Relaxed crystal structures

Dy2Pd2Pb (P4/mbm), relaxed in PBE:
{"group": "P4/mbm", "cell": {"a": 7.906, "c": 3.639}, "sites": [["Dy", "4g", 0.1717, 0.6717, 0], ["Pd", "4h", 0.3749, 0.8749, 0.5], ["Pb", "2b", 0, 0, 0.5]]}

DyPdSn (Pnma), relaxed in PBE:
{"group": "Pnma", "cell": {"a": 7.223, "b": 4.65, "c": 7.97}, "sites": [["Dy", "4c", 0.0094, 0.25, 0.7063], ["Pd", "4c", 0.2947, 0.25, 0.4166], ["Sn", "4c", 0.1949, 0.25, 0.0878]]}

DyPdSn (P-62m), relaxed in PBE:
{"group": "P-62m", "cell": {"a": 7.563, "c": 3.995}, "sites": [["Dy", "3g", 0.5935, 0, 0.5], ["Sn", "3f", 0.2586, 0, 0], ["Pd", "2c", "1/3", "2/3", 0], ["Pd", "1b", 0, 0, 0.5]]}

DyPdGa2 (Cmcm), relaxed in PBE:
{"group": "Cmcm", "cell": {"a": 4.432, "b": 10.166, "c": 6.635}, "sites": [["Dy", "4c", 0, 0.4118, 0.25], ["Pd", "4c", 0, 0.7006, 0.25], ["Ga", "8f", 0, 0.1278, 0.053]]}

DyPdCd (P-62m), relaxed in PBE:
{"group": "P-62m", "cell": {"a": 7.658, "c": 3.877}, "sites": [["Dy", "3g", 0.597, 0, 0.5], ["Cd", "3f", 0.2599, 0, 0], ["Pd", "2c", "1/3", "2/3", 0], ["Pd", "1b", 0, 0, 0.5]]}

DyPdIn (P-62m), relaxed in PBE:
{"group": "P-62m", "cell": {"a": 7.731, "c": 3.839}, "sites": [["Dy", "3g", 0.5927, 0, 0.5], ["In", "3f", 0.2604, 0, 0], ["Pd", "2c", "1/3", "2/3", 0], ["Pd", "1b", 0, 0, 0.5]]}

DyPdGe2 (Immm), relaxed in PBE:
{"group": "Immm", "cell": {"a": 4.31, "b": 8.808, "c": 16.533}, "sites": [["Dy", "4i", 0, 0, 0.2014], ["Dy", "4g", 0, 0.2406, 0], ["Pd", "8l", 0, 0.2503, 0.353], ["Ge", "4i", 0, 0, 0.4254], ["Ge", "4j", 0.5, 0, 0.0739], ["Ge", "8l", 0, 0.3499, 0.1987]]}

Dy3Pd2Si3 (Cmcm), relaxed in PBE:
{"group": "Cmcm", "cell": {"a": 4.261, "b": 10.445, "c": 14.132}, "sites": [["Dy", "8f", 0, 0.413, 0.1109], ["Dy", "4c", 0, 0.1353, 0.25], ["Pd", "8f", 0, 0.2952, 0.5946], ["Si", "8f", 0, 0.1055, 0.0393], ["Si", "4c", 0, 0.8396, 0.25]]}

Dy2PdHg (Fm-3m), relaxed in PBE:
{"group": "Fm-3m", "cell": {"a": 7.23}, "sites": [["Dy", "8c", 0.25, 0.25, 0.25], ["Pd", "4a", 0, 0, 0], ["Hg", "4b", 0.5, 0.5, 0.5]]}

DyPdSn2 (Cmcm), relaxed in PBE:
{"group": "Cmcm", "cell": {"a": 4.473, "b": 11.373, "c": 7.246}, "sites": [["Dy", "4c", 0, 0.4224, 0.25], ["Pd", "4c", 0, 0.6856, 0.25], ["Sn", "8f", 0, 0.1347, 0.0372]]}

DyPdHg (P-62m), relaxed in PBE:
{"group": "P-62m", "cell": {"a": 7.754, "c": 3.764}, "sites": [["Dy", "3g", 0.6052, 0, 0.5], ["Hg", "3f", 0.2718, 0, 0], ["Pd", "2c", "1/3", "2/3", 0], ["Pd", "1b", 0, 0, 0.5]]}
